Relaxed structures from a DFT study of Sn on N's site at the inversion domain boundary of the type IDB* on (10-10) in InN (P63mc)

They can include metastable forms and reference structures, such as a clean host or a free molecule. Learned potentials proposed many of the starting structures, and made any amorphous part.

A guest at one site (In144N143Sn, charge -1), relaxed in r2SCAN:
288
Lattice="10.6427 0 0 0 11.4441 0 0 0 36.9844" pbc="T T T"
N 0.007 3.519 0.938
N 3.543 3.519 0.938
N 7.096 3.523 0.927
In 0.003 5.687 0.942
In 3.547 5.687 0.942
In 7.096 5.687 0.929
N 3.551 9.24 0.918
N 7.096 9.24 0.895
N 10.642 9.24 0.918
In 0.007 11.411 0.921
In 3.543 11.411 0.921
In 7.096 11.409 0.864
N 1.775 0.648 1.942
N 5.34 0.67 1.873
N 8.853 0.67 1.873
In 5.332 8.539 1.927
In 8.86 8.539 1.927
In 1.775 8.55 1.941
In 1.775 2.814 1.974
In 5.323 2.835 1.961
In 8.87 2.835 1.961
N 1.775 6.378 1.955
N 5.327 6.371 1.951
N 8.866 6.371 1.951
In 5.371 11.408 3.901
In 8.822 11.408 3.901
N 1.775 3.489 4.019
N 5.326 3.512 4.007
N 8.866 3.512 4.007
In 1.775 5.656 4.005
In 5.336 5.677 4.011
In 8.856 5.677 4.011
N 1.775 9.244 3.979
N 5.341 9.24 3.957
N 8.851 9.24 3.957
In 1.775 11.416 4.012
N 3.617 0.678 4.893
N 10.575 0.678 4.893
In 3.561 8.501 4.948
In 10.631 8.501 4.948
N 7.096 0.649 5.003
In 7.096 2.821 5.039
N 0 6.347 5.001
N 3.55 6.347 5
N 7.096 6.385 5.043
In 7.096 8.552 5.02
In 3.553 2.843 5.069
In 10.64 2.843 5.069
In 3.867 11.306 6.865
In 10.326 11.306 6.865
N 3.64 9.129 6.981
N 10.553 9.129 6.981
N 7.096 3.539 7.078
N 3.553 3.626 7.093
N 10.639 3.626 7.093
In 7.096 5.694 7.11
In 3.552 5.787 7.104
In 10.641 5.787 7.104
N 7.096 9.269 7.061
In 7.096 11.434 7.085
N 5.397 0.704 8.103
N 8.796 0.704 8.103
In 5.308 2.9 8.095
In 8.885 2.9 8.095
N 5.344 6.368 8.136
N 8.849 6.367 8.136
N 1.775 6.459 8.102
In 5.353 8.56 8.094
In 8.84 8.56 8.094
In 1.775 8.708 8.08
In 1.775 2.988 8.163
Sn 1.775 0.26 8.317
In 5.294 0.681 10.272
In 8.899 0.681 10.272
N 5.313 2.89 10.267
N 8.879 2.89 10.267
In 1.775 6.405 10.271
In 5.33 6.423 10.294
In 8.862 6.423 10.294
N 1.775 8.582 10.288
N 5.317 8.638 10.262
N 8.875 8.638 10.262
N 1.775 3.056 10.391
In 1.775 0.884 10.813
N 7.096 0.039 11.283
In 3.601 3.629 11.32
In 7.096 3.556 11.251
In 10.592 3.629 11.32
N 7.096 5.729 11.298
N 3.563 5.78 11.307
N 10.63 5.78 11.307
In 0.019 9.325 11.26
In 3.531 9.325 11.26
In 7.096 9.32 11.251
N 3.635 0.037 11.485
N 10.557 0.037 11.485
In 7.096 0.728 13.333
N 7.096 2.9 13.332
In 0.001 6.476 13.346
In 3.548 6.477 13.346
In 7.096 6.456 13.332
N 3.551 8.637 13.34
N 7.096 8.623 13.319
N 10.641 8.637 13.34
N 3.562 2.912 13.38
N 10.63 2.912 13.38
In 3.611 0.746 13.493
In 10.582 0.746 13.493
N 5.382 0.026 14.445
N 8.811 0.026 14.445
N 1.775 0.051 14.414
In 1.775 3.603 14.366
In 5.341 3.602 14.375
In 8.851 3.602 14.374
N 1.775 5.771 14.365
N 5.325 5.77 14.367
N 8.867 5.77 14.367
In 1.775 9.323 14.353
In 5.331 9.307 14.354
In 8.862 9.307 14.354
N 1.775 2.904 16.423
N 5.33 2.903 16.429
N 8.863 2.903 16.429
In 1.775 6.457 16.407
In 5.324 6.453 16.41
In 8.868 6.453 16.41
N 1.775 8.626 16.412
N 5.325 8.619 16.414
N 8.867 8.619 16.414
In 1.775 0.735 16.452
In 5.346 0.733 16.463
In 8.847 0.733 16.463
In 0 3.592 17.433
In 3.55 3.592 17.433
In 7.096 3.596 17.449
N 0.001 5.76 17.433
N 3.548 5.76 17.433
N 7.096 5.762 17.44
In 3.551 9.311 17.425
In 7.096 9.305 17.435
In 10.642 9.311 17.425
N 3.555 0.036 17.457
N 7.096 0.026 17.496
N 10.638 0.036 17.457
In 0 0.723 19.494
In 3.55 0.723 19.494
In 7.096 0.724 19.519
N 0 2.892 19.484
N 3.549 2.892 19.484
N 7.096 2.893 19.497
In 0.001 6.446 19.474
In 3.548 6.446 19.474
In 7.096 6.445 19.482
N 0 8.614 19.478
N 3.549 8.614 19.478
N 7.096 8.611 19.487
N 1.775 0.026 20.509
N 5.317 0.025 20.52
N 8.875 0.025 20.52
In 1.775 3.582 20.496
In 5.319 3.583 20.502
In 8.873 3.583 20.502
N 1.775 5.751 20.497
N 5.32 5.751 20.501
N 8.872 5.751 20.501
In 1.775 9.302 20.492
In 5.321 9.302 20.496
In 8.871 9.302 20.496
N 1.775 2.881 22.544
N 5.321 2.881 22.549
N 8.871 2.881 22.549
In 1.775 6.433 22.542
In 5.322 6.433 22.545
In 8.871 6.433 22.545
N 1.775 8.602 22.54
N 5.322 8.601 22.544
N 8.87 8.601 22.544
In 1.775 0.711 22.551
In 5.32 0.711 22.559
In 8.872 0.711 22.559
N 0.004 0.015 23.569
N 3.546 0.015 23.569
N 7.096 0.016 23.569
In 0.002 3.574 23.555
In 3.547 3.574 23.555
In 7.096 3.574 23.555
N 0.002 5.739 23.562
N 3.547 5.739 23.562
N 7.096 5.739 23.562
In 0.002 9.295 23.551
In 3.547 9.295 23.551
In 7.096 9.295 23.552
In 0.002 0.696 25.62
In 3.548 0.696 25.62
In 7.096 0.696 25.62
N 0.001 2.859 25.599
N 3.548 2.859 25.599
N 7.096 2.859 25.6
In 0.001 6.417 25.616
In 3.548 6.417 25.616
In 7.096 6.417 25.616
N 0.001 8.58 25.596
N 3.548 8.58 25.596
N 7.096 8.58 25.597
N 1.775 0.014 26.6
N 5.322 0.015 26.6
N 8.87 0.015 26.6
In 1.775 3.532 26.594
In 5.322 3.531 26.594
In 8.87 3.531 26.594
N 1.775 5.737 26.6
N 5.322 5.737 26.6
N 8.87 5.737 26.6
In 1.775 9.252 26.589
In 5.322 9.253 26.59
In 8.87 9.253 26.59
N 1.775 9.259 28.746
N 5.322 9.259 28.747
N 8.87 9.259 28.747
In 1.775 0.022 28.756
In 5.322 0.022 28.757
In 8.87 0.022 28.757
N 1.775 3.539 28.75
N 5.322 3.539 28.751
N 8.87 3.539 28.751
In 1.775 5.744 28.759
In 5.322 5.744 28.759
In 8.87 5.744 28.759
N 0.002 0.696 29.745
N 3.548 0.696 29.745
N 7.096 0.696 29.747
In 0.001 2.859 29.736
In 3.548 2.859 29.736
In 7.096 2.859 29.737
In 0.002 8.579 29.731
In 3.548 8.579 29.731
In 7.096 8.58 29.731
N 0.001 6.417 29.752
N 3.548 6.417 29.752
N 7.096 6.417 29.752
N 0.002 3.538 31.788
N 3.547 3.538 31.788
N 7.096 3.538 31.789
In 0.002 5.702 31.799
In 3.547 5.702 31.799
In 7.096 5.702 31.799
N 0.003 9.26 31.781
N 3.547 9.26 31.781
N 7.096 9.26 31.783
In 0.004 11.425 31.79
In 3.546 11.425 31.79
In 7.096 11.426 31.793
N 1.775 0.676 32.797
N 5.319 0.677 32.79
N 8.873 0.677 32.79
In 1.775 2.845 32.809
In 5.321 2.845 32.807
In 8.872 2.845 32.807
N 1.775 6.396 32.809
N 5.322 6.396 32.805
N 8.871 6.396 32.805
In 1.775 8.565 32.801
In 5.321 8.565 32.796
In 8.872 8.565 32.796
N 1.775 9.25 34.843
N 5.318 9.25 34.837
N 8.874 9.25 34.837
In 1.775 11.419 34.845
In 5.314 11.419 34.836
In 8.878 11.419 34.836
N 1.775 3.528 34.853
N 5.319 3.528 34.851
N 8.874 3.528 34.851
In 1.775 5.695 34.859
In 5.319 5.695 34.854
In 8.873 5.695 34.854
N 7.096 0.672 35.815
In 7.096 8.55 35.846
N 0.004 0.665 35.855
N 3.546 0.665 35.855
In 0.003 2.834 35.88
In 3.547 2.834 35.88
In 7.096 2.838 35.87
N 0.001 6.385 35.872
N 3.549 6.385 35.872
N 7.096 6.383 35.861
In 0.001 8.554 35.864
In 3.548 8.554 35.864

A guest at one site (In144N143Sn, charge -1), relaxed in r2SCAN:
288
Lattice="10.6427 0 0 0 11.4441 0 0 0 36.9844" pbc="T T T"
In 0.002 0.021 0.94
In 3.56 0.017 0.927
In 7.085 0.017 0.927
N 0.002 3.577 0.895
N 3.59 3.584 0.88
N 7.056 3.583 0.88
In 0.002 5.748 0.939
In 3.558 5.749 0.941
In 7.087 5.749 0.941
N 0.002 9.296 0.94
N 3.557 9.294 0.928
N 7.089 9.294 0.928
N 1.786 0.725 1.927
N 8.86 0.725 1.927
In 1.813 2.895 1.867
In 8.833 2.895 1.867
N 1.781 6.434 1.946
N 8.865 6.434 1.946
N 5.323 0.714 1.962
In 5.323 2.889 1.971
N 5.323 6.44 1.974
In 1.784 8.598 1.957
In 5.323 8.609 1.978
In 8.862 8.598 1.957
N 1.829 3.588 3.882
N 8.817 3.588 3.882
In 1.832 0.032 3.98
In 5.323 0.036 4.022
In 8.814 0.032 3.98
N 5.323 3.574 4.014
In 5.323 5.74 4.033
In 1.749 5.762 4.021
In 8.897 5.762 4.021
N 1.834 9.326 3.981
N 5.323 9.303 4.019
N 8.812 9.326 3.981
In 0.002 2.766 4.72
N 0.001 6.648 4.92
N 0.002 0.598 4.963
N 3.558 0.75 5.048
N 7.088 0.75 5.048
In 3.531 2.921 5.05
N 3.54 6.416 5.048
N 7.106 6.417 5.048
In 3.555 8.585 5.048
In 7.091 8.585 5.048
In 0.001 8.797 4.975
In 7.115 2.921 5.05
In 3.606 0.028 7.088
In 7.04 0.028 7.088
In 0.002 0.129 7.107
N 3.611 3.591 7.11
N 7.035 3.591 7.11
Sn 0.002 3.754 7.13
In 3.51 5.756 7.126
In 7.135 5.756 7.126
In 0.001 6.35 7.075
N 3.604 9.332 7.072
N 7.041 9.332 7.072
N 0.001 9.358 7.093
N 5.323 0.741 8.146
N 5.323 6.391 8.105
N 1.858 6.685 8.105
N 8.788 6.685 8.105
In 5.323 8.586 8.106
N 1.835 0.502 8.209
N 8.81 0.502 8.209
In 5.323 2.945 8.151
In 1.823 8.865 8.167
In 8.822 8.866 8.167
In 2.045 2.723 8.309
In 8.602 2.723 8.309
In 1.774 6.447 10.232
In 8.871 6.448 10.233
In 5.322 0.676 10.301
N 5.322 2.885 10.323
In 5.322 6.354 10.262
N 5.322 8.558 10.28
N 1.779 8.663 10.332
N 8.866 8.664 10.332
In 1.787 0.538 10.378
In 8.858 0.538 10.378
N 1.844 2.728 10.454
N 8.801 2.729 10.454
In 0.001 3.511 11.224
N 0.001 5.7 11.231
N 3.528 5.716 11.277
N 7.117 5.717 11.277
In 0.001 9.246 11.346
In 3.584 9.245 11.312
In 7.06 9.246 11.312
N 3.598 11.399 11.349
N 7.046 11.4 11.349
In 3.567 3.549 11.359
In 7.077 3.549 11.359
N 0.001 11.394 11.374
N 0.001 2.878 13.335
In 0.001 6.37 13.305
In 3.546 6.404 13.333
In 7.098 6.404 13.333
In 0.001 0.714 13.378
In 3.56 0.687 13.373
In 7.084 0.687 13.373
N 3.567 2.851 13.408
N 7.077 2.851 13.408
N 0.001 8.536 13.384
N 3.554 8.565 13.37
N 7.09 8.565 13.37
In 1.769 3.54 14.365
In 8.875 3.541 14.365
In 5.322 3.551 14.417
N 1.773 5.709 14.354
N 5.322 5.719 14.362
N 8.872 5.709 14.354
In 1.775 9.261 14.367
In 5.322 9.262 14.383
In 8.87 9.261 14.367
N 1.776 11.433 14.38
N 5.322 11.428 14.404
N 8.868 11.433 14.38
In 1.776 0.685 16.419
In 5.322 0.686 16.434
In 8.868 0.685 16.419
N 1.772 2.854 16.423
N 8.873 2.854 16.422
In 1.772 6.408 16.394
In 5.322 6.41 16.406
In 8.873 6.408 16.394
N 1.776 8.576 16.421
N 5.322 8.575 16.434
N 8.868 8.576 16.421
N 5.322 2.853 16.459
In 0.001 3.549 17.433
In 3.54 3.55 17.441
In 7.105 3.55 17.441
N 0.001 5.718 17.427
N 3.545 5.719 17.427
N 7.1 5.719 17.427
In 0.001 9.269 17.429
In 3.546 9.269 17.436
In 7.099 9.269 17.436
N 0.001 11.437 17.44
N 3.545 11.437 17.448
N 7.099 11.437 17.448
In 0.001 0.69 19.478
In 3.547 0.69 19.484
In 7.098 0.69 19.484
N 0.001 2.859 19.484
N 3.545 2.859 19.49
N 7.099 2.859 19.49
In 0.001 6.412 19.468
In 3.547 6.412 19.47
In 7.098 6.412 19.47
N 0.001 8.58 19.481
N 3.548 8.58 19.486
N 7.097 8.58 19.486
In 1.772 3.554 20.498
In 5.322 3.553 20.494
In 8.873 3.554 20.498
N 1.774 5.722 20.494
N 5.322 5.722 20.492
N 8.871 5.722 20.494
In 1.773 9.274 20.495
In 5.322 9.274 20.495
In 8.871 9.274 20.495
N 1.773 11.442 20.503
N 5.322 11.443 20.502
N 8.872 11.442 20.503
In 1.774 0.691 22.544
In 5.323 0.692 22.544
In 8.871 0.691 22.544
N 1.774 2.86 22.545
N 5.323 2.861 22.543
N 8.871 2.86 22.545
In 1.775 6.414 22.538
In 5.323 6.413 22.537
In 8.87 6.414 22.538
N 1.775 8.583 22.543
N 5.323 8.582 22.543
N 8.871 8.583 22.543
In 3.549 3.558 23.55
In 7.096 3.558 23.55
N 0.001 0.001 23.561
N 3.549 0.001 23.56
N 7.097 0.001 23.56
In 0.001 3.559 23.552
N 0.001 5.724 23.556
N 3.549 5.724 23.555
N 7.096 5.724 23.555
In 0.001 9.28 23.552
In 3.549 9.28 23.551
In 7.096 9.28 23.551
In 0.001 0.689 25.613
In 3.549 0.689 25.613
In 7.097 0.689 25.613
N 0.001 2.852 25.596
N 3.549 2.852 25.595
N 7.097 2.852 25.595
In 0.001 6.412 25.609
In 3.549 6.412 25.608
In 7.097 6.412 25.608
N 0.001 8.575 25.597
N 3.549 8.575 25.597
N 7.097 8.575 25.597
N 1.775 0.012 26.596
N 5.323 0.012 26.596
N 8.87 0.012 26.596
In 1.775 3.53 26.588
In 5.323 3.53 26.588
In 8.871 3.53 26.588
N 1.775 5.736 26.593
N 5.323 5.736 26.593
N 8.87 5.736 26.593
In 1.775 9.25 26.593
In 8.87 9.25 26.593
In 5.323 9.25 26.592
N 1.773 3.548 28.742
N 5.323 3.548 28.742
N 8.872 3.548 28.742
N 1.774 9.269 28.748
N 5.323 9.269 28.749
N 8.872 9.269 28.748
In 1.774 0.03 28.755
In 5.323 0.03 28.755
In 8.872 0.03 28.755
In 1.774 5.754 28.753
In 5.323 5.754 28.753
In 8.871 5.754 28.753
N 0.002 0.708 29.747
N 3.548 0.708 29.743
N 7.097 0.708 29.743
In 0.002 2.872 29.732
In 3.548 2.871 29.726
In 7.098 2.871 29.726
N 0.001 6.43 29.747
N 3.549 6.431 29.743
N 7.097 6.431 29.743
In 0.002 8.593 29.739
In 3.548 8.593 29.736
In 7.097 8.593 29.736
In 0.002 0.005 31.798
In 3.547 0.004 31.794
In 7.099 0.004 31.794
N 0.002 3.563 31.779
N 3.546 3.563 31.77
N 7.1 3.563 31.77
In 0.002 5.728 31.799
In 3.548 5.728 31.795
In 7.098 5.728 31.795
N 0.002 9.283 31.788
N 3.547 9.283 31.784
N 7.099 9.283 31.784
N 1.776 0.704 32.802
N 5.323 0.703 32.792
N 8.87 0.704 32.802
In 1.776 2.874 32.797
In 5.323 2.872 32.78
In 8.869 2.874 32.797
N 1.776 6.426 32.804
N 5.323 6.427 32.796
N 8.87 6.426 32.804
In 1.775 8.595 32.812
In 5.323 8.595 32.803
In 8.871 8.595 32.812
In 5.323 0.01 34.843
N 1.78 3.569 34.834
N 5.323 3.574 34.807
N 8.866 3.569 34.834
N 5.323 9.288 34.842
In 1.776 0.013 34.856
In 8.87 0.013 34.856
In 1.777 5.738 34.859
In 5.323 5.739 34.85
In 8.869 5.738 34.859
N 1.775 9.289 34.852
N 8.871 9.289 34.852
In 0.002 2.877 35.848
In 3.565 2.878 35.842
In 7.081 2.878 35.842
N 0.002 0.707 35.866
N 3.554 0.708 35.858
N 7.091 0.708 35.858
N 0.002 6.434 35.865
N 3.553 6.433 35.866
N 7.093 6.433 35.866
In 0.002 8.602 35.883
In 3.553 8.6 35.875
In 7.093 8.6 35.875

A guest at one site (In144N143Sn, charge -1), relaxed in r2SCAN:
288
Lattice="10.6427 0 0 0 11.4441 0 0 0 36.9844" pbc="T T T"
In 3.593 0.001 0.839
In 7.049 0.001 0.839
In 0 0.027 0.946
N 3.551 3.544 0.929
N 7.091 3.544 0.929
In 0 5.694 0.936
In 3.557 5.707 0.936
In 7.085 5.707 0.936
N 0 9.3 0.916
N 3.568 9.276 0.903
N 7.075 9.276 0.903
N 0 3.526 0.953
N 1.847 0.7 1.841
N 8.796 0.7 1.841
N 5.321 0.688 1.929
N 1.775 6.422 1.909
N 8.867 6.422 1.909
In 1.78 8.57 1.894
In 8.863 8.57 1.894
In 1.782 2.871 2.003
In 5.321 2.861 1.97
In 8.86 2.871 2.003
N 5.321 6.405 1.975
In 5.321 8.575 1.962
In 2.031 11.303 3.832
In 8.611 11.303 3.832
In 5.321 0.012 3.994
N 5.321 3.534 4.023
N 1.846 3.744 3.976
N 8.796 3.744 3.976
In 5.321 5.694 4.029
In 1.815 5.893 4.003
In 8.827 5.893 4.003
N 1.84 9.136 3.969
N 8.802 9.136 3.969
N 5.321 9.285 4
N 3.614 0.7 5.048
N 7.027 0.7 5.048
In 3.516 2.866 5.03
In 7.126 2.866 5.03
In 0 3.375 5.055
N 3.591 6.415 5.095
N 7.051 6.415 5.095
N 0 6.462 5.074
In 3.594 8.562 5.073
In 7.048 8.562 5.073
In 0 8.689 5.058
Sn 0 0.776 5.151
In 3.53 0.025 7.109
In 7.113 0.025 7.109
N 3.532 3.521 7.108
N 7.11 3.521 7.108
In 3.557 5.687 7.133
In 7.085 5.687 7.133
N 3.558 9.301 7.106
N 7.084 9.301 7.106
N 0 3.732 7.22
In 0 5.877 7.193
N 0 9.127 7.212
In 0 11.272 7.566
N 5.321 0.656 8.125
In 1.743 2.867 8.121
In 5.321 2.854 8.094
In 8.9 2.867 8.121
N 5.321 6.4 8.13
In 1.839 8.579 8.15
In 5.321 8.617 8.116
In 8.803 8.579 8.15
N 1.829 6.399 8.165
N 8.813 6.399 8.165
N 1.843 0.654 8.285
N 8.799 0.654 8.285
In 5.321 0.661 10.281
N 1.775 2.91 10.308
N 5.321 2.872 10.272
N 8.868 2.91 10.308
In 1.783 6.383 10.316
In 5.321 6.395 10.283
In 8.859 6.383 10.316
N 1.783 8.596 10.317
N 5.321 8.603 10.284
N 8.859 8.596 10.317
In 1.816 0.714 10.408
In 8.827 0.714 10.409
N 0 0.007 11.33
In 0 3.571 11.288
In 3.563 3.56 11.276
In 7.079 3.561 11.276
N 0 5.734 11.313
N 3.562 5.723 11.314
N 7.08 5.723 11.314
In 0 9.283 11.277
In 3.556 9.277 11.293
In 7.086 9.277 11.293
N 3.586 11.437 11.358
N 7.056 11.437 11.358
N 3.552 2.875 13.345
N 7.09 2.875 13.345
N 0 8.602 13.346
In 0 0.706 13.372
In 3.565 0.709 13.382
In 7.077 0.709 13.382
N 0 2.872 13.35
In 0 6.436 13.351
In 3.552 6.426 13.351
In 7.09 6.426 13.351
N 3.552 8.591 13.355
N 7.09 8.591 13.355
N 1.779 0.011 14.379
N 5.321 0.004 14.409
N 8.864 0.011 14.379
In 1.776 3.563 14.355
In 5.321 3.565 14.364
In 8.867 3.563 14.355
N 1.774 5.733 14.366
N 5.321 5.732 14.377
N 8.868 5.733 14.366
In 1.776 9.286 14.357
In 5.321 9.282 14.37
In 8.867 9.286 14.357
In 1.775 0.704 16.417
In 5.321 0.705 16.436
In 8.868 0.704 16.417
N 1.775 2.873 16.41
N 5.321 2.873 16.418
N 8.868 2.873 16.41
In 1.774 6.425 16.406
In 5.321 6.425 16.415
In 8.868 6.425 16.406
N 1.774 8.594 16.411
N 5.321 8.591 16.422
N 8.869 8.594 16.411
N 0 0.01 17.435
N 3.543 0.009 17.443
N 7.099 0.009 17.443
In 0 3.564 17.422
In 3.546 3.564 17.428
In 7.097 3.564 17.428
N 0 5.732 17.428
N 3.545 5.732 17.433
N 7.097 5.732 17.433
In 0 9.285 17.423
In 3.546 9.284 17.428
In 7.097 9.284 17.428
In 0 0.701 19.475
In 3.546 0.701 19.481
In 7.097 0.701 19.481
N 0 2.87 19.472
N 3.547 2.87 19.476
N 7.096 2.87 19.476
In 0 6.422 19.47
In 3.547 6.422 19.474
In 7.096 6.422 19.474
N 0 8.591 19.473
N 3.547 8.591 19.477
N 7.096 8.591 19.477
N 1.772 0.007 20.496
N 5.321 0.007 20.496
N 8.871 0.007 20.496
In 1.773 3.562 20.489
In 5.321 3.562 20.49
In 8.87 3.562 20.489
N 1.773 5.729 20.492
N 5.321 5.73 20.492
N 8.87 5.729 20.492
In 1.773 9.283 20.489
In 5.321 9.283 20.489
In 8.87 9.283 20.489
In 1.773 0.695 22.539
In 5.321 0.695 22.54
In 8.869 0.695 22.539
N 1.774 2.865 22.535
N 5.321 2.864 22.536
N 8.869 2.865 22.535
In 1.773 6.417 22.537
In 5.321 6.417 22.538
In 8.869 6.417 22.537
N 1.774 8.586 22.535
N 5.321 8.586 22.535
N 8.869 8.586 22.535
In 0 3.56 23.546
In 3.547 3.56 23.546
In 7.095 3.56 23.546
In 0 9.281 23.544
In 3.547 9.281 23.545
In 7.095 9.281 23.545
N 0 0.002 23.552
N 3.547 0.002 23.552
N 7.095 0.002 23.552
N 0 5.725 23.552
N 3.547 5.725 23.552
N 7.095 5.725 23.552
In 0 0.687 25.604
In 3.547 0.687 25.606
In 7.095 0.687 25.606
N 0 2.85 25.589
N 3.547 2.85 25.59
N 7.095 2.85 25.59
In 0 6.407 25.607
In 3.548 6.407 25.608
In 7.095 6.407 25.608
N 0 8.569 25.587
N 3.548 8.57 25.588
N 7.095 8.57 25.588
N 1.773 0.006 26.583
N 5.321 0.007 26.585
N 8.87 0.006 26.583
In 1.773 3.524 26.587
In 5.321 3.523 26.588
In 8.869 3.524 26.587
N 1.773 5.73 26.59
N 5.321 5.729 26.591
N 8.869 5.73 26.59
In 1.773 9.244 26.582
In 5.321 9.245 26.584
In 8.869 9.244 26.582
In 1.771 0.023 28.742
In 5.321 0.024 28.746
In 8.871 0.023 28.742
N 1.772 3.54 28.742
N 5.321 3.539 28.743
N 8.87 3.54 28.742
N 1.772 9.261 28.737
N 5.321 9.261 28.738
N 8.871 9.261 28.737
In 1.772 5.744 28.751
In 5.321 5.744 28.752
In 8.87 5.744 28.751
N 0 0.7 29.733
N 3.544 0.701 29.726
N 7.098 0.701 29.726
In 0 2.863 29.734
In 3.546 2.863 29.731
In 7.097 2.863 29.731
N 0 6.42 29.744
N 3.546 6.42 29.741
N 7.096 6.42 29.741
In 0 8.583 29.729
In 3.546 8.583 29.724
In 7.097 8.583 29.724
N 0 3.549 31.782
N 3.543 3.549 31.78
N 7.099 3.549 31.78
In 0 5.714 31.797
In 3.544 5.713 31.792
In 7.098 5.713 31.792
N 0 9.27 31.777
N 3.543 9.27 31.771
N 7.099 9.27 31.771
In 0 11.436 31.783
In 3.539 11.437 31.774
In 7.103 11.437 31.774
N 5.321 0.695 32.746
N 1.771 0.689 32.786
N 8.871 0.689 32.786
In 1.772 2.859 32.809
In 5.321 2.861 32.797
In 8.871 2.859 32.809
N 1.774 6.411 32.802
N 5.321 6.409 32.791
N 8.869 6.411 32.802
In 1.773 8.58 32.799
In 5.321 8.576 32.782
In 8.869 8.58 32.799
N 5.321 3.552 34.837
In 5.321 5.716 34.844
N 1.775 9.27 34.84
N 5.321 9.267 34.82
N 8.867 9.27 34.84
In 1.767 11.441 34.84
In 5.321 11.436 34.784
In 8.875 11.441 34.84
N 1.768 3.55 34.851
N 8.874 3.55 34.851
In 1.772 5.718 34.858
In 8.87 5.718 34.858
N 3.565 0.699 35.79
N 7.077 0.699 35.79
N 0 0.686 35.856
In 0 2.853 35.889
In 3.549 2.864 35.871
In 7.093 2.864 35.871
N 0 6.411 35.87
N 3.552 6.405 35.864
N 7.09 6.405 35.864
In 0 8.584 35.866
In 3.555 8.572 35.853
In 7.087 8.572 35.853
